Relaxed crystal structures

SiTe2Se2 (R-3m), relaxed in r2SCAN+rVV10:
{"group": "R-3m", "cell": {"a": 3.529, "c": 37.551}, "sites": [["Si", "3a", 0, 0, 0], ["Te", "6c", 0, 0, 0.465], ["Se", "6c", 0, 0, 0.3709]]}

SiTe2Se2 (P1), relaxed in r2SCAN+rVV10:
{"group": "P1", "cell": {"a": 5.37, "b": 5.39, "c": 5.195, "alpha": 89.82, "beta": 89.29, "gamma": 90.34}, "sites": [["Si", "1a", 0, 0, 0], ["Se", "1a", 0.3258, 0.1848, 0.2147], ["Te", "1a", 0.6355, 0.8327, 0.2753], ["Se", "1a", 0.1796, 0.6695, 0.7903], ["Te", "1a", 0.828, 0.3529, 0.7256]]}

SiTe2Se2 (P1), relaxed in r2SCAN+rVV10:
{"group": "P1", "cell": {"a": 35.336, "b": 8.628, "c": 6.008, "alpha": 90.1, "beta": 84.25, "gamma": 90.16}, "sites": [["Si", "1a", 0.0219, 0.135, 0.095], ["Si", "1a", 0.0219, 0.3681, 0.5952], ["Si", "1a", 0.9801, 0.8674, 0.9359], ["Si", "1a", 0.9801, 0.6344, 0.4357], ["Si", "1a", 0.1974, 0.1371, 0.8253], ["Si", "1a", 0.1973, 0.3702, 0.3264], ["Si", "1a", 0.156, 0.8697, 0.6647], ["Si", "1a", 0.1562, 0.6374, 0.1646], ["Si", "1a", 0.8462, 0.1328, 0.3677], ["Si", "1a", 0.846, 0.364, 0.8678], ["Si", "1a", 0.8045, 0.865, 0.2097], ["Si", "1a", 0.8042, 0.6308, 0.7087], ["Se", "1a", 0.0438, 0.9001, 0.9569], ["Se", "1a", 0.0438, 0.6034, 0.4583], ["Se", "1a", 0.9582, 0.1023, 0.074], ["Se", "1a", 0.9582, 0.399, 0.5727], ["Se", "1a", 0.0448, 0.1432, 0.4368], ["Se", "1a", 0.0446, 0.3606, 0.9373], ["Se", "1a", 0.9572, 0.8592, 0.5942], ["Se", "1a", 0.9574, 0.6419, 0.0936], ["Se", "1a", 0.2198, 0.9036, 0.6848], ["Se", "1a", 0.2198, 0.6058, 0.1928], ["Se", "1a", 0.1337, 0.1039, 0.804], ["Se", "1a", 0.1338, 0.4021, 0.2994], ["Se", "1a", 0.2201, 0.1449, 0.1686], ["Se", "1a", 0.2194, 0.3642, 0.6692], ["Se", "1a", 0.1331, 0.8618, 0.3229], ["Se", "1a", 0.1335, 0.6439, 0.8224], ["Se", "1a", 0.8682, 0.8984, 0.2275], ["Se", "1a", 0.8679, 0.6, 0.7329], ["Se", "1a", 0.7824, 0.0982, 0.3518], ["Se", "1a", 0.7822, 0.3945, 0.8417], ["Se", "1a", 0.8693, 0.1402, 0.7091], ["Se", "1a", 0.8687, 0.3585, 0.2097], ["Se", "1a", 0.7812, 0.8555, 0.8675], ["Se", "1a", 0.782, 0.6386, 0.3661], ["Te", "1a", 0.3344, 0.3129, 1.1061], ["Te", "1a", 0.3334, 0.8115, 1.1016], ["Te", "1a", 0.3649, 0.1056, 0.4169], ["Te", "1a", 0.3631, 0.6056, 0.4191], ["Te", "1a", 0.3091, 0.1082, 0.7819], ["Te", "1a", 0.3063, 0.6117, 0.7788], ["Te", "1a", 0.4459, 0.5586, 1.049], ["Te", "1a", 0.446, 0.0589, 1.048], ["Te", "1a", 0.475, 0.3552, 0.3683], ["Te", "1a", 0.4749, 0.8554, 0.3681], ["Te", "1a", 0.417, 0.3548, 0.7306], ["Te", "1a", 0.417, 0.8543, 0.7299], ["Te", "1a", 0.5575, 0.3108, -0.0074], ["Te", "1a", 0.5572, 0.8104, -0.0068], ["Te", "1a", 0.5865, 0.1079, 0.3106], ["Te", "1a", 0.5862, 0.6077, 0.3111], ["Te", "1a", 0.5285, 0.1064, 0.6727], ["Te", "1a", 0.5282, 0.606, 0.6731], ["Te", "1a", 0.6701, 0.5651, -0.0629], ["Te", "1a", 0.6691, 0.0679, -0.0616], ["Te", "1a", 0.6963, 0.3653, 0.2617], ["Te", "1a", 0.695, 0.8659, 0.2607], ["Te", "1a", 0.6395, 0.36, 0.6213], ["Te", "1a", 0.6389, 0.8608, 0.6253]]}

SiTe2Se2 (P31), relaxed in r2SCAN+rVV10:
{"group": "P3_1", "cell": {"a": 14.29, "c": 5.834}, "sites": [["Si", "3a", 0.3987, 0.1664, 0.4177], ["Si", "3a", 0.3996, 0.1687, 0.9167], ["Se", "3a", 0.5341, 0.2693, 0.1684], ["Se", "3a", 0.2639, 0.0633, 0.1655], ["Se", "3a", 0.3669, 0.2714, 0.6653], ["Se", "3a", 0.4354, 0.0672, 0.67], ["Te", "3a", 0.2074, 0.4372, -0.1815], ["Te", "3a", 0.3289, 0.4143, 0.1528], ["Te", "3a", 0.3627, 0.5676, 0.4911], ["Te", "3a", 0.0041, 0.0803, 0.9847]]}

SiTe2Se2 (P21), relaxed in r2SCAN+rVV10:
{"group": "P2_1", "cell": {"a": 35.292, "b": 9.212, "c": 5.859, "beta": 90.8}, "sites": [["Si", "2a", 0.0436, 0.0132, 0.2542], ["Si", "2a", 0.0436, 0.0132, 0.7537], ["Si", "2a", 0.1311, 0.5109, 0.2628], ["Si", "2a", 0.1312, 0.5104, 0.763], ["Si", "2a", 0.2221, -0.003, 0.28], ["Si", "2a", 0.2223, 0, 0.7809], ["Se", "2a", 0.0807, 0.1395, 0.0071], ["Se", "2a", 0.0068, 0.8857, 0.0008], ["Se", "2a", 0.0805, 0.8866, 0.5071], ["Se", "2a", 0.0065, 0.1402, 0.5008], ["Se", "2a", 0.1654, 0.6471, 0.5155], ["Se", "2a", 0.0963, 0.3752, 0.5099], ["Se", "2a", 0.1694, 0.3881, 0.0168], ["Se", "2a", 0.0931, 0.6326, 0.0091], ["Se", "2a", 0.2593, 0.1245, 0.0365], ["Se", "2a", 0.1844, 0.8743, 0.025], ["Se", "2a", 0.2586, 0.8695, 0.5346], ["Se", "2a", 0.1865, 0.1309, 0.5258], ["Te", "2a", 0.2837, 0.6225, -0.0029], ["Te", "2a", 0.3149, 0.4321, 0.3303], ["Te", "2a", 0.2591, 0.4364, 0.6606], ["Te", "2a", 0.3924, 0.3818, -0.0079], ["Te", "2a", 0.4206, 0.1843, 0.3292], ["Te", "2a", 0.3629, 0.19, 0.6607], ["Te", "2a", 0.3877, 0.8755, 0.0045], ["Te", "2a", 0.4193, 0.6833, 0.3312], ["Te", "2a", 0.3614, 0.6839, 0.6621], ["Te", "2a", 0.5019, 0.6276, -0.0042], ["Te", "2a", 0.5322, 0.4313, 0.3265], ["Te", "2a", 0.4739, 0.434, 0.6571]]}

SiTe2Se2 (Pca21), relaxed in r2SCAN+rVV10:
{"group": "Pca2_1", "cell": {"a": 4.794, "b": 22.776, "c": 11.001}, "sites": [["Si", "4a", 0.0013, 0.1286, 0], ["Si", "4a", 0.001, 0.871, 0.2371], ["Te", "4a", 0.1171, 0.4363, 0.1296], ["Te", "4a", 0.1355, 0.6739, 0.3566], ["Te", "4a", 0.1278, 0.3272, 0.632], ["Te", "4a", 0.1162, 0.5641, 0.8601], ["Se", "4a", 0.2316, 0.9314, 0.3687], ["Se", "4a", 0.2363, 0.1886, 0.8687], ["Se", "4a", 0.2434, 0.8077, 0.6202], ["Se", "4a", 0.2481, 0.0653, 0.6187]]}

SiSe2 (Cmce), relaxed in r2SCAN+rVV10:
{"group": "Cmce", "cell": {"a": 10.952, "b": 11.55, "c": 4.97}, "sites": [["Si", "8d", 0.1319, 0, 0], ["Se", "8e", 0.25, 0.1233, 0.25], ["Se", "8f", 0, 0.1181, 0.7738]]}
